Relaxed crystal structures

Cu2PtSe6 (Pnnm), relaxed in r2SCAN:
{"group": "Pnnm", "cell": {"a": 5.059, "b": 6.14, "c": 11.606}, "sites": [["Pt", "2a", 0, 0, 0], ["Cu", "4e", 0, 0, 0.3384], ["Se", "4g", 0.1905, 0.3818, 0], ["Se", "8h", 0.191, 0.3864, 0.3363]]}

TlCuSe (Cmcm), relaxed in r2SCAN:
{"group": "Cmcm", "cell": {"a": 6.582, "b": 9.258, "c": 5.347}, "sites": [["Cu", "4a", 0, 0, 0], ["Se", "4c", 0, 0.1982, 0.25], ["Tl", "4c", 0, 0.6289, 0.25]]}
